Relaxed structures: amorphous Al0.9B0.1O0.33N0.78 on GaN

The learned potential PET-MAD made the insulator by melting and quenching. DFT then relaxed each cell, the stacks only partly.

A periodic stack with two interfaces, and hydrogen caps where the channel is cut (Al63B7Ga120H18N180O24), relaxed in r2SCAN:
412
Lattice="9.5674 5.5237 0 -9.5674 5.5237 0 0 0 47.9999" pbc="T T T"
Ga -1.629 2.747 0.014
Ga -0.03 5.507 0.033
Ga 9.507 5.526 0.04
Ga 4.757 8.21 0.044
Ga -3.23 5.531 0.119
Ga 1.612 2.701 0.168
Ga -6.384 5.489 0.216
N 4.72 4.56 0.519
N -1.621 4.6 0.646
N 1.568 4.579 0.597
N 3.143 7.285 0.592
N -3.2 7.388 0.615
N -0.008 7.356 0.605
N -1.64 10.095 0.638
N -0.031 1.838 0.696
N -4.774 4.532 0.729
N 6.365 7.312 0.653
N -6.333 7.358 0.713
N 1.538 10.096 0.689
Ga 4.769 4.596 2.519
Ga -0.01 1.837 2.626
Ga -4.777 4.587 2.647
Ga -1.596 4.6 2.606
Ga 1.601 4.614 2.579
Ga 7.961 4.598 2.581
Ga 3.178 7.348 2.562
Ga -6.358 7.373 2.635
Ga -3.194 7.384 2.576
Ga -0.003 7.374 2.572
Ga 6.377 7.353 2.594
Ga 1.577 10.116 2.62
N 0 0 3.237
N -4.784 2.762 3.237
N -1.595 2.762 3.237
N 1.595 2.762 3.237
N 4.784 2.762 3.237
N -6.378 5.524 3.237
N -3.189 5.524 3.237
N 0 5.524 3.237
N 3.189 5.524 3.237
N 6.378 5.524 3.237
N -1.595 8.286 3.237
N 1.595 8.286 3.237
Ga 0 0 5.194
Ga -4.784 2.762 5.194
Ga -1.595 2.762 5.194
Ga 1.595 2.762 5.194
Ga 4.784 2.762 5.194
Ga -6.378 5.524 5.194
Ga -3.189 5.524 5.194
Ga 0 5.524 5.194
Ga 3.189 5.524 5.194
Ga 6.378 5.524 5.194
Ga -1.595 8.286 5.194
Ga 1.595 8.286 5.194
N -3.189 1.841 5.834
N 0 1.841 5.834
N 3.189 1.841 5.834
N -7.973 4.603 5.834
N -4.784 4.603 5.834
N -1.595 4.603 5.834
N 1.595 4.603 5.834
N 4.784 4.603 5.834
N 7.973 4.603 5.834
N -3.189 7.365 5.834
N 0 7.365 5.834
N 3.189 7.365 5.834
Ga -3.189 1.841 7.792
Ga 0 1.841 7.792
Ga 3.189 1.841 7.792
Ga -7.973 4.603 7.792
Ga -4.784 4.603 7.792
Ga -1.595 4.603 7.792
Ga 1.595 4.603 7.792
Ga 4.784 4.603 7.792
Ga 7.973 4.603 7.792
Ga -3.189 7.365 7.792
Ga 0 7.365 7.792
Ga 3.189 7.365 7.792
N 0 0 8.432
N -4.784 2.762 8.432
N -1.595 2.762 8.432
N 1.595 2.762 8.432
N 4.784 2.762 8.432
N -6.378 5.524 8.432
N -3.189 5.524 8.432
N 0 5.524 8.432
N 3.189 5.524 8.432
N 6.378 5.524 8.432
N -1.595 8.286 8.432
N 1.595 8.286 8.432
Ga 0 0 10.389
Ga -4.784 2.762 10.389
Ga -1.595 2.762 10.389
Ga 1.595 2.762 10.389
Ga 4.784 2.762 10.389
Ga -6.378 5.524 10.389
Ga -3.189 5.524 10.389
Ga 0 5.524 10.389
Ga 3.189 5.524 10.389
Ga 6.378 5.524 10.389
Ga -1.595 8.286 10.389
Ga 1.595 8.286 10.389
N -3.189 1.841 11.029
N 0 1.841 11.029
N 3.189 1.841 11.029
N -7.973 4.603 11.029
N -4.784 4.603 11.029
N -1.595 4.603 11.029
N 1.595 4.603 11.029
N 4.784 4.603 11.029
N 7.973 4.603 11.029
N -3.189 7.365 11.029
N 0 7.365 11.029
N 3.189 7.365 11.029
H -3.189 1.841 12.049
H 0 1.841 12.049
H 3.189 1.841 12.049
H -7.973 4.603 12.049
H -1.595 4.603 12.049
H 4.784 4.603 12.049
H -3.189 7.365 12.049
H 0 7.365 12.049
H 3.189 7.365 12.049
H -3.189 1.841 16.009
H 0 1.841 16.009
H 3.189 1.841 16.009
H -7.973 4.603 16.009
H -1.595 4.603 16.009
H 4.784 4.603 16.009
H -3.189 7.365 16.009
H 0 7.365 16.009
H 3.189 7.365 16.009
N -3.189 1.841 17.029
N 0 1.841 17.029
N 3.189 1.841 17.029
N -7.973 4.603 17.029
N -4.784 4.603 17.029
N -1.595 4.603 17.029
N 1.595 4.603 17.029
N 4.784 4.603 17.029
N 7.973 4.603 17.029
N -3.189 7.365 17.029
N 0 7.365 17.029
N 3.189 7.365 17.029
Ga 0 0 17.669
Ga -4.784 2.762 17.669
Ga -1.595 2.762 17.669
Ga 1.595 2.762 17.669
Ga 4.784 2.762 17.669
Ga -6.378 5.524 17.669
Ga -3.189 5.524 17.669
Ga 0 5.524 17.669
Ga 3.189 5.524 17.669
Ga 6.378 5.524 17.669
Ga -1.595 8.286 17.669
Ga 1.595 8.286 17.669
N 0 0 19.626
N -4.784 2.762 19.626
N -1.595 2.762 19.626
N 1.595 2.762 19.626
N 4.784 2.762 19.626
N -6.378 5.524 19.626
N -3.189 5.524 19.626
N 0 5.524 19.626
N 3.189 5.524 19.626
N 6.378 5.524 19.626
N -1.595 8.286 19.626
N 1.595 8.286 19.626
Ga -3.189 1.841 20.266
Ga 0 1.841 20.266
Ga 3.189 1.841 20.266
Ga -7.973 4.603 20.266
Ga -4.784 4.603 20.266
Ga -1.595 4.603 20.266
Ga 1.595 4.603 20.266
Ga 4.784 4.603 20.266
Ga 7.973 4.603 20.266
Ga -3.189 7.365 20.266
Ga 0 7.365 20.266
Ga 3.189 7.365 20.266
N -3.189 1.841 22.223
N 0 1.841 22.223
N 3.189 1.841 22.223
N -7.973 4.603 22.223
N -4.784 4.603 22.223
N -1.595 4.603 22.223
N 1.595 4.603 22.223
N 4.784 4.603 22.223
N 7.973 4.603 22.223
N -3.189 7.365 22.223
N 0 7.365 22.223
N 3.189 7.365 22.223
Ga 0 0 22.863
Ga -4.784 2.762 22.863
Ga -1.595 2.762 22.863
Ga 1.595 2.762 22.863
Ga 4.784 2.762 22.863
Ga -6.378 5.524 22.863
Ga -3.189 5.524 22.863
Ga 0 5.524 22.863
Ga 3.189 5.524 22.863
Ga 6.378 5.524 22.863
Ga -1.595 8.286 22.863
Ga 1.595 8.286 22.863
N 0 0 24.82
N -4.784 2.762 24.82
N -1.595 2.762 24.82
N 1.595 2.762 24.82
N 4.784 2.762 24.82
N -6.378 5.524 24.82
N -3.189 5.524 24.82
N 0 5.524 24.82
N 3.189 5.524 24.82
N 6.378 5.524 24.82
N -1.595 8.286 24.82
N 1.595 8.286 24.82
Ga 0.001 1.847 25.412
Ga -7.96 4.618 25.433
Ga -0.001 7.371 25.431
Ga -4.774 4.596 25.501
Ga -1.596 4.607 25.485
Ga 1.595 4.607 25.459
Ga 4.794 4.61 25.492
Ga 7.967 4.61 25.469
Ga -6.373 7.366 25.462
Ga -3.199 7.365 25.467
Ga 3.196 7.372 25.509
Ga 6.379 7.361 25.512
N 0.031 1.865 27.316
N 0.013 7.431 27.348
N 3.203 1.863 27.41
N -1.574 4.63 27.435
N 1.607 4.613 27.404
N 8.002 4.628 27.424
N -7.905 4.683 27.363
N 4.815 4.659 27.437
N -3.212 7.402 27.406
N -3.158 1.84 27.481
N -4.742 4.593 27.46
N 3.181 7.406 27.523
Ga 0.05 0.04 27.974
Ga -1.521 2.773 28.028
Ga 1.601 2.777 27.966
Ga -1.599 8.298 27.965
Ga 1.566 8.397 27.974
Ga 4.759 2.824 28.11
Ga 3.185 5.523 28.084
Ga -6.313 5.551 28.059
Ga -3.159 5.576 28.116
Ga 0.047 5.599 28.069
Ga -4.744 2.752 28.229
Ga 6.425 5.516 28.194
O 0.997 8.877 29.748
N 0.166 0.259 29.888
O 1.451 2.33 29.876
O 3.221 5.288 29.906
N 0.05 5.871 29.895
O -1.75 8.249 29.875
B 0.137 1.727 30.027
N -1.108 2.581 29.955
N 4.628 2.838 30.015
O -6.024 5.652 29.953
N -4.425 2.853 30.131
N -3.088 5.672 30.058
N 6.473 5.491 30.165
B 0.418 10.027 30.494
Al -2.721 1.802 30.631
Al -4.594 4.693 30.642
Al -1.336 4.868 30.553
Al 0.023 7.577 30.65
Al 3.125 1.808 30.665
Al -3.337 7.537 30.665
Al 4.801 4.683 30.87
Al -1.985 9.741 31.12
Al 2.282 5.794 31.387
N -0.229 9.52 31.664
Al 4.682 7.727 31.896
N 4.01 6.008 32.145
N -3.149 8.738 32.095
N 0.983 7.015 32.172
N -1.353 4.866 32.331
N 3.108 1.803 32.45
N -3.064 2.16 32.404
O 1.65 4.416 32.357
N -4.584 4.567 32.506
Al -2.739 3.984 32.931
Al 0.237 5.41 32.903
Al 0.391 8.524 33.153
Al -5.307 6.24 33.313
Al 2.42 3.188 33.456
Al -2.812 8.2 33.872
Al 3.804 6.198 34.004
Al -2.701 1.613 34.17
Al -4.861 3.68 34.221
N 3.373 7.986 34.224
N -0.975 7.965 34.319
N -1.068 0.771 34.424
B -0.014 1.6 34.388
N 0.936 2.54 34.444
N -4.154 7.117 34.403
O 0.939 9.667 34.413
N -3.052 3.457 34.728
N 3.385 4.413 34.729
O 0.334 5.388 34.686
O 5.465 6.219 34.735
O -5.807 5.07 34.874
O 6.846 4.037 35.094
Al -0.89 10.055 35.217
Al 2.422 9.279 35.283
Al 5.278 4.629 35.483
Al -0.399 6.749 35.47
Al 0.435 3.851 35.634
Al -4.629 6.181 35.838
B -2.496 4.166 35.932
B 3.089 4.376 36.201
N -1.18 3.794 36.436
N -3.25 5.224 36.575
N 1.809 4.186 36.889
N 4.262 4.652 36.998
O 0.45 7.016 36.989
N -0.402 10.234 36.97
O -5.786 6.659 37.12
N 2.323 9.219 37.099
Al 0.54 8.782 37.622
Al -6.495 5.039 38.033
Al 1.476 5.808 37.955
Al 0.228 0.276 38.219
Al -0.898 3.637 38.193
B 4.351 5.456 38.185
Al -3.25 5.477 38.361
Al 1.659 3.3 38.655
O 5.617 5.594 38.694
Al -5.121 7.326 38.681
N 0.037 2.051 38.765
N 3.158 6.119 38.817
O -3.249 7.346 38.863
N 0.476 4.754 39.076
N -4.971 5.386 39.069
N -2.241 4.276 39.305
N -7.86 5.275 39.406
N -0.196 8.627 39.375
N 3.026 2.521 39.582
Al -1.855 8.035 39.962
B 3.265 6.609 40.152
Al -0.799 5.127 40.347
Al 6.062 5.544 40.323
Al 1.231 9.175 40.325
Al -7.268 6.664 40.542
Al -0.446 1.915 40.558
Al -2.543 3.211 40.743
Al -4.833 5.028 40.747
O 2.263 7.479 40.769
N -2.241 1.308 40.937
O 6.755 3.931 40.942
N 4.4 6.233 41.096
N -1.492 6.621 41.124
N -0.805 3.591 41.475
N -4.1 3.677 41.635
O -5.983 5.928 41.679
N 0.861 1.463 41.783
N 1.504 9.507 42.264
Al 4.772 7.606 42.407
Al 0.681 3.246 42.549
Al 3.711 5.289 42.578
Al 1.704 7.652 42.599
Al -2.895 9.364 42.73
O 2.14 4.467 42.786
Al 7.355 6.568 42.772
Al -9.053 5.479 42.896
Al -1.392 6.527 42.907
Al -6.58 4.995 43.054
Al -3.409 4.111 43.326
N 5.17 4.62 43.408
N 3.298 7.168 43.434
N 8.238 5.113 43.466
O -2.597 7.824 43.517
N -3.268 2.215 43.658
N 0.429 6.694 43.691
O -5.066 4.606 43.978
N -2.239 5.295 44.041
N -7.674 5.942 44.199
N 0.337 3.479 44.357
Al 1.457 5.052 44.428
Al -1.128 4.336 45.141
Al 4.792 4.506 45.213
Al -3.08 7.171 45.185
Al 3.223 7.348 45.304
Al 7.995 4.682 45.372
Al 0.046 7.378 45.403
Al 0.125 1.969 45.546
Al -6.514 7.049 45.511
Al 6.359 7.365 45.494
Al -7.984 4.757 45.67
N 3.073 5.463 45.735
Al -4.887 4.552 45.761
N -4.858 8.121 45.776
N -1.571 8.271 45.939
N 6.345 5.488 45.976
N 1.612 8.343 45.952
N -0.071 0.055 46.111
N -1.594 2.728 46.095
O -0.142 5.632 46.123
N 4.769 8.231 46.107
O 1.696 2.337 46.345
O -3.529 5.641 46.266
N -6.372 5.4 46.362
Ga 3.117 5.453 47.76
Ga -4.798 8.226 47.824
Ga 6.344 5.48 47.926
Ga -1.602 8.279 47.907
Ga 1.596 8.28 47.948
